Relaxed structures: PtIn2 with Zn on 1 of 7 Pt sites and Pb on 1 of 14 In sites

The cell and atoms relaxed within their starting symmetry. The learned potential PET-MAD chose the sites of any additives.

The crystal (In13PbPt6Zn), relaxed in r2SCAN:
{"group": "R3", "cell": {"a": 12.043, "c": 11.169}, "sites": [["In", "3a", 0, 0, 0.683], ["In", "9b", 0.0487, 0.2375, 0.8463], ["In", "9b", 0.0496, 0.2446, 0.3456], ["In", "9b", 0.1403, 0.7139, 0.1779], ["In", "9b", 0.1426, 0.7156, 0.6758], ["Pb", "3a", 0, 0, 0.18], ["Pt", "9b", 0.0482, 0.2411, 0.0948], ["Pt", "9b", 0.1428, 0.7135, 0.4273], ["Zn", "3a", 0, 0, 0.434]]}
